Relaxed structures from a DFT study of these cases:
- Hf on In's site with added H near the interface of amorphous HfO2 on amorphous In2O3
- Hf on In's site near the interface of amorphous HfO2 on amorphous In2O3

They can include metastable forms and reference structures, such as a clean host or a free molecule. Learned potentials proposed many of the starting structures, and made any amorphous part.

A periodic cell (HHf41In51O158, charge +4), relaxed in r2SCAN:
251
Lattice="11 0 0 0 11 0 0 0 26.2338" pbc="T T T"
O 10.87 9.508 0.02
Hf 7.726 8.127 0.233
Hf 5.748 5.377 0.334
O 9.544 7.144 0.26
O 5.817 9.408 0.337
O 0.007 4.575 0.485
In 1.876 5.646 0.489
O 4.012 6.308 0.513
O 1.048 0.857 0.59
In 9.817 0.242 0.656
O 7.727 0.916 0.787
O 2.755 3.645 1.007
O 2.721 9.708 1.093
In 4.14 8.23 1.233
In 0.788 2.89 1.421
In 5.757 0.284 1.458
O 3.828 1.251 1.642
O 6.711 7.018 1.645
O 8.676 9.337 1.705
In 10.792 8.3 1.858
O 9.913 1.979 1.967
O 1.603 7.218 2.004
In 7.925 2.816 2.071
O 5.731 4.477 2.118
In 2.138 0.153 2.46
In 4.266 3.028 2.707
O 6.152 1.929 2.786
O 1.123 4.745 2.974
O 8.384 4.603 3.101
O 0.247 10.156 3.093
O 1.414 1.95 3.32
O 4.273 7.515 3.26
In 6.679 5.855 3.402
In 7.523 9.118 3.377
O 5.702 10.161 3.36
In 10.246 5.29 3.622
In 2.438 6.421 3.733
O 10.139 7.419 3.732
In 10.359 1.438 3.963
O 3.639 4.465 4.183
O 8.317 1.924 4.278
O 2.751 10.549 4.521
O 7.227 7.488 4.565
In 6.414 0.883 4.693
In 1.715 3.563 4.689
In 4.277 9.006 4.739
O 4.402 1.928 4.822
O 10.565 3.421 4.907
In 0.879 9.559 5.023
O 7.93 10.292 5.079
O 2.319 8.012 5.279
O 6.553 4.904 5.353
In 8.387 3.544 5.598
O 1.476 5.548 5.616
In 9.097 7.552 5.614
O 10.826 0.478 5.733
O 9.295 5.51 5.709
In 4.918 3.677 5.786
In 3.278 0.756 6.225
O 5.169 10.594 6.261
O 6.664 2.363 6.405
O 2.054 2.572 6.529
O 4.726 7.735 6.484
O 10.489 8.889 6.514
In 9.11 10.559 6.706
In 6.234 6.309 6.898
In 10.89 4.934 6.956
In 2.765 6.674 6.979
O 7.681 7.953 7.208
O 4.423 4.981 7.371
In 0.422 1.623 7.521
O 9.716 3.148 7.497
In 5.888 9.187 7.685
O 1.948 10.814 7.655
In 6.093 1.296 8.102
O 4.066 1.725 8.11
O 1.687 4.993 8.178
O 10.296 6.527 8.241
O 7.518 10.742 8.258
O 10.257 0.122 8.395
In 3.028 3.504 8.519
O 7.496 5.312 8.465
In 0.576 9.261 8.553
O 1.974 7.657 8.675
In 8.5 7.215 9.014
O 5.813 7.524 9.048
O 4.871 10.453 9.21
In 8.703 3.597 9.345
O 1.46 2.19 9.376
O 6.633 2.705 9.541
In 2.806 0.424 9.601
In 0.775 6.035 9.722
O 9.69 8.895 9.705
In 6.022 4.928 9.847
H 3.072 7.63 9.973
In 8.877 10.962 9.967
O 4.217 4.013 10.239
O 10.369 4.503 10.166
O 1.464 10.024 10.391
O 5.465 10.039 10.485
O 9.343 1.929 10.623
O 3.464 7.577 10.901
O 7.706 7.477 11.042
Hf 5.6 8.05 10.995
In 0.334 2.863 11.079
In 5.294 2.273 11.267
O 7.614 4.403 11.31
O 3.491 1.332 11.372
O 0.44 7.187 11.428
O 1.676 4.767 11.478
O 5.522 6.064 11.604
In 9.604 8.304 11.785
In 1.866 8.708 11.91
In 3.614 5.255 11.989
O 8.785 10.284 11.972
O 6.799 1.249 12.176
In 8.293 2.74 12.429
In 7.501 5.974 12.724
O 0.798 1.56 12.754
O 10.188 3.712 12.882
In 0.115 5.544 12.855
O 5.82 8.758 12.915
O 4.529 3.506 13.002
In 2.814 2.238 13.193
O 0.131 9.078 13.232
In 7.014 10.435 13.228
O 9.355 6.827 13.29
O 3.123 8.976 13.509
In 10.208 10.903 13.515
O 9.166 1.615 14.005
O 3.819 6.009 13.995
O 1.587 3.863 14.145
O 7.162 3.548 14.183
O 6.394 6.16 14.466
O 3.607 0.951 14.584
Hf 0.046 2.636 14.602
O 8.801 9.451 14.586
O 0.651 6.37 14.702
Hf 4.544 8.02 14.664
Hf 5.345 4.295 14.836
In 2.201 10.384 14.796
O 6.828 0.4 15.088
O 0.455 0.533 15.142
Hf 10.38 8.019 15.147
Hf 2.342 5.49 15.473
O 6.245 8.52 15.617
Hf 7.898 2.23 15.65
O 9.62 3.633 15.655
O 1.165 8.79 15.666
O 3.55 3.853 15.844
O 3.844 9.706 16.04
O 9.087 6.512 16.147
Hf 4.876 0.606 16.212
O 5.86 2.609 16.245
O 3.36 7.16 16.199
Hf 7.091 6.879 16.44
Hf 8.037 10.052 16.469
O 9.111 0.812 16.562
O 0.871 2.479 16.564
O 5.703 5.333 16.658
O 9.931 9.178 16.866
Hf 9.33 4.757 17.291
O 1.739 5.066 17.331
Hf 2.293 8.529 17.341
Hf 0.075 0.823 17.416
O 8.009 3.226 17.505
O 6.249 10.762 17.457
O 3.605 1.165 17.605
Hf 2.538 3.131 17.657
O 7.633 8.383 17.689
O 1.431 10.383 17.85
Hf 6.222 4 18.029
O 0.691 7.472 18.058
O 7.611 5.646 18.226
O 4.369 3.46 18.524
O 10.586 4.484 18.746
O 8.512 10.326 18.797
O 1.464 1.688 18.923
Hf 10.024 8.631 18.887
O 10.04 1.597 19.027
O 3.158 9.067 19.139
Hf 6.565 9.688 19.122
Hf 1.195 5.844 19.341
Hf 2.896 0.157 19.388
O 5.8 7.871 19.37
O 3.124 6.305 19.523
O 2.104 3.908 19.612
O 8.994 7.276 19.87
O 4.944 10.728 19.9
Hf 0.2 2.958 20.137
O 6.103 4.486 20.071
Hf 7.111 6.429 20.226
O 10.527 9.974 20.273
Hf 8.927 0.601 20.43
Hf 4.076 3.675 20.518
O 0.43 7.49 20.547
Hf 4.002 7.697 20.486
O 7.193 1.81 20.588
O 3.651 1.71 20.763
O 7.188 10.252 21.048
O 0.266 4.938 21.151
O 8.423 5.147 21.247
O 1.932 10.764 21.209
O 9.566 2.498 21.35
Hf 5.614 0.788 21.53
O 5.446 6.676 21.48
Hf 0.844 9.116 21.739
Hf 7.443 3.504 21.834
Hf 9.877 6.549 21.832
O 1.075 2.486 21.982
O 3.179 4.724 21.962
O 7.785 7.582 22.007
O 2.753 8.101 22.009
O 5.359 2.865 22.132
O 9.307 0.142 22.386
O 10 8.536 22.626
O 4.252 10.943 22.741
Hf 2.466 1.091 22.824
Hf 8.041 9.571 22.898
Hf 1.307 4.46 22.999
O 0.692 6.5 23.123
O 6.443 4.814 23.169
Hf 10.215 1.805 23.303
Hf 6.421 6.837 23.367
O 6.776 0.348 23.534
O 8.194 2.796 23.527
Hf 4.428 4.407 23.606
O 6.147 8.866 23.635
O 0.811 0.619 23.842
O 2.999 2.83 23.809
O 1.15 9.061 23.82
O 9.286 6.269 23.896
O 4.507 6.459 23.903
O 10.761 3.674 24.021
Hf 2.6 7.327 23.975
O 2.481 5.229 24.504
Hf 5.022 10.321 24.542
Hf 10.469 7.88 24.676
O 8.586 9.015 24.804
O 3.146 0.451 24.87
O 3.513 8.906 24.96
O 9.345 1.155 25.055
Hf 7.418 1.793 25.112
In 9.436 4.773 25.375
O 6.888 6.586 25.376
O 5.035 3.84 25.471
Hf 1.748 10.146 25.531
O 5.503 1.084 25.645
O 1.267 7.34 25.583
In 3.588 2.237 25.883
O 7.802 3.672 26.225

A periodic cell (HHf41In51O158, charge +2), relaxed in r2SCAN:
251
Lattice="11 0 0 0 11 0 0 0 26.2338" pbc="T T T"
O 10.878 9.502 0.012
Hf 7.725 8.158 0.215
Hf 5.636 5.434 0.33
O 9.532 7.16 0.266
O 5.841 9.457 0.272
O 0.005 4.583 0.389
In 1.829 5.694 0.51
O 3.941 6.408 0.531
In 9.839 0.248 0.627
O 1.07 0.836 0.578
O 7.731 0.894 0.746
O 2.728 3.677 1.002
O 2.781 9.657 1.123
In 5.741 0.326 1.402
In 0.761 2.926 1.415
In 4.311 8.273 1.362
O 3.789 1.256 1.597
O 6.59 7.179 1.693
O 8.665 9.352 1.683
O 9.913 2 1.895
In 10.71 8.313 1.887
In 7.928 2.837 2.04
O 5.614 4.578 2.117
O 1.482 7.204 2.06
In 2.125 0.142 2.447
O 6.105 1.996 2.668
In 4.197 3.051 2.69
O 0.974 4.716 2.913
O 0.199 10.168 3.064
O 8.245 4.638 3.189
O 5.657 10.13 3.246
O 1.365 1.935 3.299
O 4.273 7.463 3.35
In 7.513 9.094 3.357
In 6.474 5.944 3.459
In 10.161 5.369 3.676
In 2.378 6.395 3.733
O 9.964 7.482 3.769
In 10.313 1.407 3.915
O 8.271 1.878 4.082
O 3.488 4.493 4.163
O 2.677 10.514 4.499
In 6.346 0.887 4.564
O 4.319 1.963 4.638
O 7.12 7.545 4.622
In 1.571 3.574 4.657
O 10.411 3.415 4.838
In 4.242 9.018 4.795
In 0.778 9.523 5.004
O 7.874 10.314 5.012
O 2.241 7.994 5.243
In 8.241 3.59 5.358
O 6.365 4.966 5.381
O 1.225 5.563 5.535
O 10.761 0.438 5.696
O 9.165 5.493 5.743
In 8.917 7.528 5.743
In 4.763 3.665 5.797
In 3.193 0.834 6.118
O 6.69 2.38 6.177
O 5.108 10.693 6.151
O 1.844 2.53 6.444
O 10.361 8.866 6.499
O 4.657 7.902 6.577
In 9.041 10.59 6.657
In 2.571 6.664 6.924
In 10.746 4.827 6.974
In 6.007 6.284 7.037
O 4.16 5.183 7.206
O 7.468 7.843 7.414
O 4.219 2.316 7.472
O 9.663 3.014 7.481
In 0.353 1.548 7.552
O 1.905 10.861 7.626
In 6.024 1.358 7.839
In 5.753 9.341 7.785
O 1.555 4.962 8.107
O 7.437 10.761 8.075
O 10.215 6.459 8.223
O 10.169 0.031 8.423
In 2.976 3.584 8.533
O 7.234 5.205 8.613
O 1.833 7.657 8.606
In 0.442 9.213 8.577
O 4.728 10.929 8.97
In 8.454 6.997 9.096
H 4.337 7.574 9.214
O 5.301 7.708 9.184
In 8.704 3.389 9.338
O 1.519 2.152 9.381
In 2.678 0.326 9.597
O 6.647 2.346 9.586
In 0.769 6.018 9.71
O 9.621 8.761 9.713
O 10.391 4.398 10.008
In 8.661 10.718 9.972
O 4.03 4.283 10.157
In 6.027 4.415 10.172
O 1.385 9.944 10.445
O 9.354 1.736 10.639
O 6.648 9.776 10.663
In 5.62 0.661 10.806
In 0.351 2.897 11.077
O 7.812 7.273 11.121
O 3.666 1.085 11.308
O 7.808 4.192 11.273
Hf 5.776 7.968 11.282
O 0.513 7.147 11.439
O 3.722 7.509 11.367
O 1.681 4.747 11.497
O 5.764 5.921 11.721
In 9.695 8.221 11.813
In 2.01 8.603 11.906
In 3.657 5.409 11.996
O 9.002 10.225 12.053
O 6.769 1.045 12.424
In 8.274 2.511 12.406
O 1 1.61 12.713
O 10.216 3.67 12.845
In 7.715 5.701 12.777
In 3.097 2.186 12.994
In 0.238 5.495 12.95
O 4.456 3.705 13.096
O 5.817 8.726 13.147
In 10.53 0.008 13.252
O 9.473 6.742 13.324
O 0.184 9.04 13.29
In 7.266 10.243 13.375
O 3.118 9.124 13.577
O 9.276 1.544 13.992
O 7.21 3.503 14.099
O 3.962 6.108 14.145
O 1.56 3.997 14.215
O 3.684 1.034 14.602
Hf 0.13 2.666 14.596
O 6.715 6.026 14.559
O 0.771 6.492 14.721
O 8.737 9.29 14.719
Hf 5.387 4.34 14.816
Hf 4.476 8.124 14.776
In 2.255 10.484 14.876
O 0.497 0.565 15.098
O 6.916 0.4 15.166
Hf 10.47 8.079 15.163
Hf 2.406 5.53 15.52
Hf 7.958 2.26 15.604
O 9.683 3.666 15.621
O 1.218 8.867 15.734
O 6.165 8.448 15.798
O 3.586 3.894 15.911
O 3.874 9.786 16.103
Hf 4.938 0.665 16.218
O 5.912 2.658 16.223
O 9.245 6.57 16.239
O 3.335 7.218 16.323
Hf 7.167 6.878 16.429
Hf 8.109 10.133 16.534
O 9.152 0.895 16.59
O 0.903 2.464 16.581
O 5.705 5.404 16.693
O 10.076 9.438 16.921
Hf 9.407 4.778 17.275
Hf 0.096 0.795 17.415
O 1.718 5.088 17.356
Hf 2.273 8.55 17.423
O 8.042 3.278 17.451
O 6.26 10.753 17.484
O 3.671 1.219 17.626
Hf 2.567 3.159 17.653
O 7.84 8.406 17.738
O 1.548 10.453 17.864
Hf 6.25 4.04 18.001
O 0.653 7.516 18.12
O 7.665 5.66 18.226
O 4.401 3.499 18.539
O 10.603 4.481 18.783
Hf 9.933 8.65 18.832
O 8.485 10.409 18.816
O 1.499 1.71 18.942
O 10.086 1.582 19.043
Hf 6.571 9.7 19.136
O 3.181 9.084 19.209
Hf 2.933 0.19 19.384
Hf 1.199 5.856 19.374
O 5.841 7.864 19.362
O 3.134 6.325 19.536
O 2.132 3.929 19.63
O 9.053 7.227 19.902
O 4.973 10.755 19.907
Hf 0.238 2.957 20.138
O 6.146 4.494 20.072
Hf 7.15 6.426 20.215
O 10.512 9.934 20.249
Hf 8.941 0.626 20.437
Hf 4.1 3.694 20.519
Hf 4.033 7.693 20.508
O 7.21 1.821 20.596
O 0.5 7.45 20.637
O 3.677 1.732 20.773
O 7.193 10.259 21.06
O 0.289 4.935 21.18
O 1.936 10.778 21.206
O 9.583 2.509 21.347
O 8.436 5.154 21.286
Hf 5.63 0.802 21.539
O 5.487 6.671 21.499
Hf 0.856 9.123 21.73
Hf 7.459 3.511 21.837
Hf 9.901 6.552 21.843
O 1.098 2.489 21.988
O 3.201 4.742 21.975
O 7.805 7.608 21.997
O 2.787 8.088 22.033
O 5.378 2.879 22.144
O 9.329 0.14 22.378
O 10.02 8.543 22.639
O 4.263 10.946 22.73
Hf 2.47 1.08 22.827
Hf 8.056 9.572 22.887
Hf 1.322 4.461 23.016
O 6.468 4.802 23.205
O 0.659 6.478 23.205
Hf 10.235 1.802 23.292
Hf 6.486 6.822 23.38
O 6.791 0.346 23.521
O 8.212 2.802 23.527
Hf 4.446 4.411 23.611
O 6.17 8.853 23.637
O 0.812 0.616 23.823
O 3.001 2.834 23.816
O 1.171 9.058 23.814
O 9.219 6.296 23.898
O 4.559 6.452 23.943
O 10.758 3.675 23.996
Hf 2.635 7.329 23.99
O 2.503 5.242 24.512
Hf 5.033 10.317 24.53
Hf 10.484 7.885 24.682
O 8.595 9.03 24.803
O 3.139 0.43 24.868
O 3.543 8.913 24.925
O 9.361 1.148 25.03
Hf 7.43 1.783 25.101
In 9.406 4.757 25.324
O 6.884 6.583 25.427
O 4.994 3.871 25.501
O 5.491 1.121 25.598
O 1.302 7.403 25.602
Hf 1.789 10.084 25.566
In 3.547 2.236 25.878
O 7.814 3.644 26.212

A periodic cell (HHf41In51O158, charge +2), relaxed in r2SCAN:
251
Lattice="11 0 0 0 11 0 0 0 26.2338" pbc="T T T"
O 10.884 9.506 0.021
Hf 7.72 8.152 0.226
Hf 5.611 5.473 0.33
O 9.528 7.165 0.277
O 5.837 9.471 0.276
O 10.982 4.582 0.424
O 3.909 6.433 0.519
In 9.83 0.246 0.638
O 1.067 0.847 0.577
In 1.813 5.69 0.564
O 7.73 0.893 0.749
O 2.72 3.686 1.004
O 2.782 9.684 1.127
In 5.731 0.347 1.401
In 0.761 2.916 1.417
In 4.296 8.286 1.372
O 3.785 1.28 1.602
O 6.537 7.173 1.649
O 8.675 9.361 1.674
O 9.91 1.997 1.904
In 10.736 8.332 1.894
In 7.929 2.861 2.041
O 5.595 4.606 2.113
O 1.521 7.242 2.075
In 2.128 0.162 2.459
O 6.103 2.021 2.656
In 4.197 3.076 2.699
O 1.005 4.75 2.913
O 0.212 10.183 3.078
O 8.224 4.673 3.174
O 1.367 1.955 3.306
In 7.512 9.184 3.343
O 5.644 10.172 3.25
O 4.283 7.48 3.364
In 6.431 5.983 3.463
In 10.157 5.354 3.625
O 10.028 7.468 3.747
In 2.375 6.43 3.774
In 10.302 1.43 3.931
O 8.264 1.942 4.083
O 3.505 4.522 4.177
O 7.156 7.593 4.532
O 2.7 10.546 4.501
In 6.35 0.941 4.565
O 4.334 2.006 4.651
In 1.587 3.598 4.664
O 10.428 3.435 4.816
In 4.255 9.045 4.802
In 0.81 9.568 5.029
O 7.905 10.392 4.983
O 2.254 8.028 5.279
In 8.242 3.644 5.366
O 6.373 5.046 5.415
O 1.287 5.58 5.572
O 10.75 0.456 5.704
O 9.213 5.511 5.713
In 8.956 7.54 5.653
In 4.786 3.716 5.817
In 3.21 0.865 6.124
O 6.693 2.435 6.184
O 5.135 10.725 6.156
O 1.846 2.553 6.458
O 10.403 8.867 6.501
O 4.651 7.928 6.576
In 9.04 10.559 6.67
In 10.769 4.868 6.971
In 2.617 6.7 6.976
In 6.009 6.349 7.125
O 4.18 5.195 7.265
O 7.588 7.877 7.255
In 0.343 1.564 7.55
O 4.228 2.329 7.475
O 9.688 3.06 7.492
O 1.91 10.866 7.602
In 6.035 1.363 7.82
In 5.769 9.345 7.789
O 1.553 4.98 8.14
O 7.447 10.776 8.076
O 10.204 6.45 8.277
O 10.172 0.041 8.425
In 2.956 3.577 8.526
O 7.3 5.183 8.621
In 0.429 9.204 8.569
O 1.855 7.656 8.683
In 8.401 7.079 9.036
O 4.737 10.935 8.973
O 5.735 7.653 9.071
In 8.697 3.445 9.341
O 1.506 2.144 9.388
In 2.686 0.326 9.574
O 6.642 2.384 9.565
In 0.72 5.989 9.746
O 9.6 8.784 9.716
H 3.247 7.665 10.046
In 8.686 10.767 9.991
O 10.376 4.376 10.104
In 6.004 4.46 10.129
O 4.017 4.185 10.193
O 1.351 9.974 10.403
O 9.314 1.778 10.649
O 6.686 9.886 10.69
In 5.632 0.758 10.783
O 3.583 7.708 10.972
Hf 5.82 8.024 11.034
In 0.337 2.828 11.112
O 7.8 7.291 11.119
O 3.665 1.068 11.299
O 7.714 4.236 11.35
O 1.658 4.773 11.504
O 0.477 7.153 11.463
O 5.625 6.018 11.619
In 9.652 8.225 11.813
In 1.876 8.694 11.928
In 3.629 5.327 11.995
O 8.959 10.224 12.074
In 8.269 2.553 12.442
O 6.729 1.114 12.453
O 1.046 1.635 12.775
In 7.581 5.805 12.761
O 10.207 3.651 12.88
In 3.113 2.153 12.985
In 0.191 5.489 12.958
O 5.735 8.7 13.002
O 4.471 3.689 13.137
O 9.406 6.742 13.336
O 0.163 8.989 13.317
In 7.136 10.235 13.301
O 3.112 9.134 13.499
In 10.246 10.815 13.617
O 3.692 6.245 13.945
O 9.263 1.57 14.037
O 7.238 3.446 14.21
O 1.558 4.019 14.212
O 6.465 6.003 14.494
O 3.702 1.004 14.603
Hf 0.164 2.646 14.57
Hf 4.485 8.092 14.653
O 8.805 9.381 14.655
O 0.67 6.401 14.814
In 2.246 10.469 14.825
Hf 5.425 4.191 14.87
O 6.915 0.336 15.162
O 0.5 0.544 15.163
Hf 10.438 7.988 15.198
Hf 2.4 5.514 15.49
O 6.237 8.452 15.604
Hf 7.986 2.172 15.67
O 9.704 3.585 15.684
O 1.206 8.851 15.716
O 3.592 3.879 15.899
O 3.862 9.736 16.064
Hf 4.939 0.608 16.227
O 9.094 6.481 16.176
O 5.919 2.571 16.279
O 3.409 7.176 16.28
Hf 7.082 6.839 16.431
Hf 8.069 10.018 16.537
O 9.183 0.758 16.612
O 0.966 2.469 16.567
O 5.727 5.295 16.712
O 9.95 9.11 16.928
Hf 9.375 4.741 17.284
Hf 0.138 0.846 17.435
O 1.782 5.076 17.37
Hf 2.34 8.542 17.357
O 8.061 3.204 17.513
O 6.277 10.749 17.507
O 3.644 1.149 17.62
Hf 2.595 3.153 17.659
O 7.58 8.353 17.708
O 1.442 10.386 17.923
Hf 6.28 3.974 18.065
O 0.75 7.471 18.087
O 7.649 5.618 18.264
O 4.425 3.427 18.559
O 10.624 4.482 18.758
O 8.543 10.285 18.828
O 1.504 1.701 18.949
Hf 10.111 8.625 18.94
O 10.076 1.593 19.039
O 3.193 9.057 19.179
Hf 6.585 9.666 19.15
Hf 1.241 5.838 19.346
Hf 2.932 0.16 19.4
O 5.812 7.86 19.435
O 2.145 3.91 19.633
O 3.172 6.28 19.582
O 9.04 7.268 19.882
O 4.97 10.73 19.921
Hf 0.236 2.963 20.142
O 6.137 4.484 20.106
Hf 7.144 6.426 20.229
O 10.557 9.992 20.325
Hf 8.954 0.597 20.432
Hf 4.102 3.68 20.536
Hf 4.027 7.684 20.537
O 7.216 1.815 20.585
O 0.467 7.514 20.568
O 3.675 1.714 20.785
O 7.208 10.259 21.061
O 0.299 4.955 21.16
O 1.97 10.756 21.227
O 9.591 2.502 21.346
O 8.448 5.155 21.279
Hf 5.639 0.79 21.541
O 5.476 6.649 21.527
Hf 7.467 3.504 21.838
Hf 9.904 6.561 21.843
Hf 0.879 9.127 21.783
O 1.105 2.496 21.985
O 3.206 4.731 21.984
O 7.809 7.599 22.001
O 2.776 8.081 22.061
O 5.385 2.863 22.151
O 9.311 0.152 22.388
O 10.02 8.547 22.65
O 4.272 10.945 22.74
Hf 2.49 1.089 22.829
Hf 8.054 9.576 22.901
Hf 1.328 4.471 23.01
O 6.477 4.796 23.203
O 0.677 6.498 23.163
Hf 10.24 1.803 23.293
Hf 6.486 6.818 23.388
O 6.796 0.336 23.528
O 8.221 2.796 23.526
Hf 4.453 4.41 23.62
O 6.165 8.85 23.637
O 0.822 0.605 23.806
O 3.011 2.836 23.821
O 9.245 6.291 23.896
O 1.167 9.051 23.853
O 10.768 3.678 23.998
O 4.566 6.446 23.977
Hf 2.632 7.319 24.029
O 2.497 5.237 24.509
Hf 5.037 10.317 24.542
Hf 10.476 7.888 24.698
O 8.59 9.027 24.811
O 3.146 0.445 24.871
O 3.536 8.92 24.942
O 9.372 1.145 25.034
Hf 7.439 1.782 25.107
In 9.409 4.753 25.328
O 6.907 6.57 25.418
O 4.996 3.883 25.509
O 5.495 1.131 25.595
O 1.272 7.354 25.61
Hf 1.791 10.116 25.575
In 3.556 2.254 25.883
O 7.832 3.628 26.207

A periodic cell (HHf41In51O158, charge +2), relaxed in r2SCAN:
251
Lattice="11 0 0 0 11 0 0 0 26.2338" pbc="T T T"
O 10.871 9.501 0.005
Hf 7.72 8.131 0.223
Hf 5.667 5.427 0.341
O 9.534 7.152 0.263
O 5.819 9.434 0.29
O 10.995 4.584 0.416
In 1.837 5.682 0.523
O 3.954 6.383 0.513
In 9.825 0.241 0.624
O 1.062 0.841 0.565
O 7.726 0.889 0.74
O 2.732 3.671 0.991
O 2.761 9.686 1.097
In 4.237 8.26 1.328
In 5.739 0.314 1.409
In 0.77 2.912 1.399
O 3.798 1.262 1.6
O 6.615 7.092 1.641
O 8.672 9.355 1.668
O 9.915 1.992 1.888
In 10.753 8.32 1.873
In 7.932 2.839 2.043
O 1.555 7.24 2.045
O 5.626 4.561 2.125
In 2.134 0.155 2.443
O 6.119 1.986 2.662
In 4.215 3.048 2.701
O 1.025 4.754 2.899
O 0.226 10.175 3.068
O 8.26 4.642 3.161
O 1.388 1.954 3.285
O 4.297 7.489 3.332
O 5.678 10.164 3.282
In 7.536 9.154 3.352
In 6.497 5.936 3.457
In 10.176 5.352 3.613
In 2.403 6.421 3.748
O 10.024 7.469 3.725
In 10.329 1.419 3.909
O 8.288 1.914 4.088
O 3.531 4.501 4.17
O 7.158 7.564 4.541
O 2.729 10.546 4.496
In 6.381 0.921 4.58
In 1.603 3.603 4.644
O 4.381 1.98 4.662
O 10.453 3.42 4.797
In 4.285 9.03 4.797
In 0.837 9.565 5.014
O 7.909 10.355 5.018
O 2.29 8.027 5.25
In 8.294 3.602 5.394
O 6.417 4.992 5.409
O 1.302 5.591 5.547
O 10.775 0.462 5.691
O 9.233 5.509 5.68
In 8.97 7.539 5.663
In 4.814 3.689 5.819
In 3.252 0.854 6.128
O 6.748 2.38 6.221
O 5.167 10.699 6.202
O 1.91 2.565 6.425
O 10.414 8.88 6.478
O 4.668 7.906 6.604
In 9.06 10.563 6.672
In 10.787 4.926 6.962
In 2.651 6.708 6.955
In 6.049 6.321 7.09
O 4.205 5.191 7.234
O 7.577 7.889 7.241
In 0.392 1.617 7.495
O 4.263 2.322 7.495
O 9.707 3.096 7.457
O 1.958 10.887 7.607
In 5.769 9.327 7.818
In 6.066 1.352 7.877
O 1.574 4.999 8.12
O 7.5 10.748 8.209
O 10.132 6.463 8.272
O 10.253 0.089 8.367
In 2.996 3.61 8.52
In 0.469 9.248 8.539
O 7.286 5.197 8.605
O 1.783 7.673 8.578
O 4.788 10.943 9.039
In 8.342 7.14 9.074
O 5.856 7.709 9.17
O 1.526 2.178 9.349
In 8.748 3.533 9.305
In 2.702 0.36 9.585
O 6.68 2.377 9.601
In 0.74 6.07 9.687
O 9.614 8.851 9.685
In 8.862 10.889 9.939
In 6.039 4.425 10.146
O 10.438 4.439 10.069
O 4.046 4.252 10.169
O 1.399 9.972 10.419
O 9.418 1.841 10.61
In 5.563 0.805 10.878
In 0.393 2.905 11.071
Hf 5.653 7.878 11.134
O 7.84 4.247 11.248
O 7.832 7.319 11.166
O 3.591 1.194 11.316
O 3.662 7.456 11.329
O 6.186 9.823 11.296
O 0.504 7.172 11.432
O 1.694 4.737 11.533
O 5.758 5.876 11.745
In 9.683 8.257 11.781
In 2.008 8.626 11.875
In 3.657 5.374 11.996
O 8.96 10.277 11.982
O 6.799 1.192 12.428
In 8.314 2.588 12.389
O 0.935 1.595 12.727
In 7.753 5.731 12.742
O 10.214 3.7 12.87
In 0.236 5.515 12.917
In 3.014 2.237 13.046
O 4.446 3.691 13.122
In 7.153 10.253 13.229
In 10.44 0 13.296
O 9.498 6.79 13.341
O 5.946 8.32 13.336
O 0.177 9.072 13.261
O 3.168 9.127 13.543
H 6.443 7.611 13.822
O 9.246 1.573 13.991
O 7.208 3.565 14.123
O 1.587 3.932 14.208
O 3.945 6.086 14.198
O 6.758 6.107 14.538
O 3.635 1.005 14.591
Hf 0.102 2.659 14.598
O 8.678 9.294 14.64
O 0.757 6.455 14.716
Hf 5.373 4.357 14.805
In 2.199 10.463 14.828
Hf 4.34 8.103 14.908
O 6.856 0.356 15.1
O 0.453 0.555 15.114
Hf 10.42 8.044 15.126
Hf 2.371 5.477 15.529
Hf 7.914 2.25 15.578
O 9.661 3.65 15.633
O 1.188 8.836 15.697
O 3.578 3.87 15.928
O 6.051 8.39 15.89
O 3.775 9.777 16.133
Hf 4.895 0.668 16.203
O 5.88 2.627 16.204
O 9.225 6.556 16.245
O 3.253 7.174 16.388
Hf 7.148 6.863 16.472
Hf 8.067 10.121 16.472
O 9.102 0.875 16.564
O 0.879 2.458 16.584
O 5.7 5.378 16.675
O 10.019 9.393 16.854
Hf 9.385 4.758 17.279
Hf 0.052 0.804 17.407
O 8.008 3.261 17.439
O 1.674 5.054 17.358
Hf 2.185 8.555 17.439
O 6.23 10.746 17.447
O 3.629 1.2 17.623
Hf 2.544 3.139 17.668
O 7.818 8.407 17.724
O 1.459 10.439 17.886
Hf 6.228 4.019 18.004
O 0.592 7.499 18.123
O 7.639 5.644 18.232
O 4.386 3.468 18.544
O 10.572 4.466 18.792
Hf 9.873 8.65 18.798
O 8.462 10.411 18.79
O 1.47 1.704 18.945
O 10.051 1.585 19.033
Hf 6.546 9.702 19.112
O 3.14 9.086 19.199
O 5.824 7.863 19.343
Hf 2.9 0.182 19.389
Hf 1.171 5.841 19.381
O 3.1 6.33 19.521
O 2.116 3.92 19.636
O 9.025 7.231 19.892
O 4.951 10.745 19.897
Hf 0.214 2.946 20.144
O 6.122 4.485 20.069
Hf 7.127 6.422 20.224
O 10.473 9.912 20.235
Hf 8.924 0.607 20.43
Hf 4.087 3.675 20.527
Hf 4.008 7.695 20.491
O 7.193 1.809 20.589
O 0.488 7.423 20.646
O 3.65 1.715 20.779
O 7.181 10.244 21.044
O 0.27 4.914 21.183
O 1.903 10.772 21.204
O 9.566 2.49 21.348
O 8.424 5.14 21.267
Hf 5.62 0.784 21.539
O 5.46 6.678 21.481
Hf 0.83 9.108 21.718
Hf 7.444 3.499 21.832
Hf 9.886 6.537 21.84
O 1.078 2.475 21.992
O 3.189 4.732 21.97
O 7.789 7.588 21.998
O 2.77 8.088 22.022
O 5.365 2.859 22.141
O 9.319 0.125 22.375
O 10.003 8.527 22.63
O 4.247 10.928 22.724
Hf 2.462 1.073 22.823
Hf 8.044 9.56 22.885
Hf 1.314 4.447 23.02
O 6.444 4.805 23.173
O 0.659 6.465 23.195
Hf 10.223 1.79 23.291
Hf 6.45 6.824 23.373
O 6.776 0.343 23.507
O 8.2 2.8 23.524
Hf 4.431 4.408 23.616
O 6.152 8.855 23.625
O 0.807 0.605 23.833
O 2.989 2.829 23.809
O 1.149 9.047 23.806
O 9.234 6.275 23.894
O 4.531 6.454 23.92
O 10.755 3.656 24.01
Hf 2.611 7.321 23.982
O 2.495 5.231 24.511
Hf 5.019 10.309 24.53
Hf 10.472 7.871 24.678
O 8.58 9.009 24.794
O 3.139 0.439 24.858
O 3.52 8.912 24.921
O 9.345 1.135 25.023
Hf 7.418 1.781 25.1
In 9.409 4.751 25.333
O 6.884 6.573 25.391
O 5.01 3.861 25.49
Hf 1.766 10.108 25.539
O 5.489 1.103 25.599
O 1.284 7.377 25.598
In 3.559 2.238 25.876
O 7.809 3.643 26.21
